Relaxed structures: Fm-3m K2SnCl6(110) on F-43m TiPtGe(110)

1 cell of K2SnCl6(110) on 3 of TiPtGe(110), with [1-10] along [1-1-2]; the film is strained by +4.1% and +4.1% in the plane and −1.8% along its normal. The learned potential PET-MAD placed the film on the substrate, for up to three pairs of terminations. DFT then relaxed up to 6 Å on each side of the interface, with the rest of the substrate held and the rest of the film rigid, and the same atoms of each slab alone.

The interface (36 Cl, 33 Ge, 12 K, 33 Pt, 6 Sn and 33 Ti atoms), relaxed in r2SCAN+rVV10:
153
Lattice="4.1981 5.937 0 -8.3962 5.937 0 0 0 57.6" pbc="T T F"
Ge -4.197 2.986 7.265
Ge 0.001 2.986 7.265
Ge -4.197 8.923 7.265
Pt -2.098 4.435 7.431
Pt 2.1 4.435 7.431
Ti -4.196 5.911 7.358
Ti 0.002 5.911 7.358
Pt -2.098 10.372 7.431
Ti -4.196 11.848 7.358
Pt -0.002 1.472 9.422
Ti -2.098 2.956 9.387
Ge -6.296 5.959 9.425
Ge -2.098 5.959 9.425
Ge 2.1 5.959 9.425
Pt -4.2 7.409 9.422
Pt -0.002 7.409 9.422
Ti -6.296 8.893 9.387
Ti -2.098 8.893 9.387
Ti 0.001 0.004 11.506
Ge -4.198 2.973 11.506
Ge 0 2.973 11.506
Pt -6.299 4.459 11.491
Pt -2.101 4.459 11.491
Pt 2.098 4.459 11.491
Ti -4.197 5.941 11.506
Ti 0.001 5.941 11.506
Ge -4.198 8.91 11.506
Pt 0 1.484 13.59
Ti -2.099 2.969 13.59
Ti 2.099 2.969 13.59
Ge -6.297 5.937 13.59
Ge -2.099 5.937 13.59
Ge 2.099 5.937 13.59
Pt -4.198 7.421 13.59
Pt 0 7.421 13.59
Ti -2.099 8.905 13.59
Ti 0 0 15.689
Ge -4.198 2.969 15.689
Ge 0 2.969 15.689
Pt -6.297 4.453 15.689
Pt -2.099 4.453 15.689
Pt 2.099 4.453 15.689
Ti -4.198 5.937 15.689
Ti 0 5.937 15.689
Ge -4.198 8.905 15.689
Pt 0 1.484 17.788
Ti -2.099 2.969 17.788
Ti 2.099 2.969 17.788
Ge -6.297 5.937 17.788
Ge -2.099 5.937 17.788
Ge 2.099 5.937 17.788
Pt -4.198 7.421 17.788
Pt 0 7.421 17.788
Ti -2.099 8.905 17.788
Ti 0 0 19.887
Ge -4.198 2.969 19.887
Ge 0 2.969 19.887
Pt -6.297 4.453 19.887
Pt -2.099 4.453 19.887
Pt 2.099 4.453 19.887
Ti -4.198 5.937 19.887
Ti 0 5.937 19.887
Ge -4.198 8.905 19.887
Pt 0 1.484 21.986
Ti -2.099 2.969 21.986
Ti 2.099 2.969 21.986
Ge -6.297 5.937 21.986
Ge -2.099 5.937 21.986
Ge 2.099 5.937 21.986
Pt -4.198 7.421 21.986
Pt 0 7.421 21.986
Ti -2.099 8.905 21.986
Ti 0 0.006 24.084
Ge -4.187 2.968 24.077
Ge -0.008 2.979 24.069
Pt -2.099 4.46 24.103
Pt 2.103 4.453 24.065
Ti -4.201 5.93 24.09
Ti 0.001 5.937 24.092
Ge -4.199 8.897 24.074
Pt -2.1 10.383 24.063
Ge -6.319 5.966 26.126
Ge 2.117 5.978 26.129
Ti -2.107 8.832 26.122
Ti -6.292 8.858 26.139
Pt -0.011 1.515 26.191
Ti -2.093 2.981 26.241
Ge -2.097 5.931 26.233
Pt -4.201 7.386 26.211
Pt 0.015 7.419 26.206
Ge -4.206 9.147 28.05
Ge -4.218 3.207 28.058
Ge 0.044 3.171 28.108
Pt -6.296 4.476 28.086
Pt 2.101 4.508 28.102
Ti 0.075 5.935 28.298
Ti -4.188 11.836 28.287
Pt -2.089 4.495 28.359
Ti -4.288 5.953 28.367
Cl 0.153 7.291 30.142
Cl 0.133 1.254 30.16
Cl -4.497 7.063 30.344
Sn -2.016 4.827 31
K -2.285 9.437 31.399
K 2.19 5.979 31.963
Cl -0.061 3.852 32.18
Cl -3.554 3.653 32.517
Cl -1.947 6.641 32.679
Cl -7.124 6.112 33.225
Cl -4.967 9.212 33.2
Sn -3.906 10.588 34.947
K -4.021 6.016 35.01
Cl 2.474 6.11 35.042
Cl -1.906 9.193 34.983
K 0.445 3.006 35.185
Cl -7.098 6.082 36.645
Cl -4.928 9.168 36.644
Cl -2.828 3.233 36.672
Cl -0.798 6.078 36.672
Cl 0.186 3.223 38.377
Sn -1.816 4.657 38.376
Cl -3.816 6.097 38.373
K 2.366 6.156 38.375
K -1.798 9.098 38.375
Cl -2.829 3.231 40.077
Cl -7.095 6.078 40.104
Cl -0.801 6.083 40.077
Cl -4.927 9.17 40.104
K 0.301 3.161 41.807
Cl 2.482 6.097 41.805
K -3.931 6.156 41.807
Cl -1.913 9.16 41.81
Sn -3.915 10.594 41.808
Cl -2.828 3.233 43.537
Cl -7.098 6.082 43.51
Cl -0.798 6.078 43.536
Cl -4.928 9.168 43.509
Cl 0.176 3.208 45.201
Sn -1.813 4.656 45.248
Cl -3.799 6.105 45.2
K 2.38 6.147 45.221
K -1.82 9.107 45.226
Cl -7.081 6.033 46.905
Cl -4.934 9.215 46.899
Cl -2.828 3.275 46.993
Cl -0.798 6.04 46.991
K 0.594 2.927 48.395
K -4.226 6.389 48.401
Cl 2.531 6.12 48.569
Cl -1.959 9.125 48.58
Sn -3.913 10.592 48.699
Cl -7.033 6.108 50.303
Cl -5.001 9.137 50.295

The strained slab of Fm-3m K2SnCl6(110) alone (36 Cl, 12 K and 6 Sn atoms), relaxed in r2SCAN+rVV10:
54
Lattice="4.1981 5.937 0 -8.3962 5.937 0 0 0 33.6" pbc="T T F"
Cl -2.914 3.205 6.623
Cl -0.611 5.983 6.58
Sn -1.761 4.622 8.209
Cl -3.635 6.194 8.317
Cl 0.104 3.04 8.364
K 2.152 6.434 8.491
K -1.503 8.797 8.521
Cl -6.982 5.959 9.914
Cl -4.906 9.195 9.909
Cl -2.862 3.327 10.019
Cl -0.665 5.967 9.986
K 0.274 3.159 11.695
K -3.921 6.139 11.677
Cl 2.576 6.11 11.679
Cl -1.901 9.066 11.716
Sn -3.863 10.554 11.65
Cl -2.787 3.199 13.389
Cl -7.056 6.048 13.362
Cl -0.756 6.043 13.389
Cl -4.887 9.133 13.361
Cl 0.227 3.189 15.095
Sn -1.775 4.623 15.093
Cl -3.774 6.063 15.09
K 2.407 6.122 15.092
K -1.757 9.063 15.092
Cl -2.788 3.196 16.794
Cl -7.053 6.043 16.821
Cl -0.759 6.048 16.794
Cl -4.886 9.136 16.822
K 0.342 3.126 18.524
K -3.89 6.122 18.525
Cl 2.523 6.063 18.522
Cl -1.872 9.126 18.527
Sn -3.874 10.56 18.525
Cl -7.056 6.048 20.227
Cl -4.887 9.133 20.226
Cl -2.787 3.199 20.254
Cl -0.756 6.043 20.253
Cl 0.217 3.173 21.918
Cl -3.758 6.071 21.917
K 2.421 6.113 21.938
K -1.778 9.073 21.943
Sn -1.771 4.621 21.965
Cl -7.039 5.999 23.622
Cl -4.893 9.18 23.616
Cl -2.786 3.241 23.71
Cl -0.756 6.006 23.708
K 0.636 2.893 25.112
K -4.185 6.354 25.118
Cl 2.572 6.086 25.287
Cl -1.918 9.091 25.297
Sn -3.872 10.557 25.416
Cl -6.992 6.074 27.02
Cl -4.96 9.103 27.012
